Relaxed crystal structures

HoY7O12 (I212121), relaxed in r2SCAN:
{"group": "I2_12_12_1", "cell": {"a": 10.598, "b": 10.601, "c": 10.6}, "sites": [["Ho", "4b", 0.25, 0.2171, 0], ["Y", "4a", 0.2179, 0, 0.25], ["Y", "4a", 0.7174, 0, 0.25], ["Y", "4b", 0.25, 0.7175, 0], ["Y", "4c", 0, 0.25, 0.2821], ["Y", "4c", 0, 0.25, 0.7829], ["Y", "8d", 0.0001, 0.4995, 0.0002], ["O", "8d", 0.0982, 0.3595, 0.6299], ["O", "8d", 0.0995, 0.1415, 0.1293], ["O", "8d", 0.13, 0.0986, 0.8597], ["O", "8d", 0.1298, 0.4017, 0.359], ["O", "8d", 0.1407, 0.1298, 0.4015], ["O", "8d", 0.1414, 0.3695, 0.9023]]}
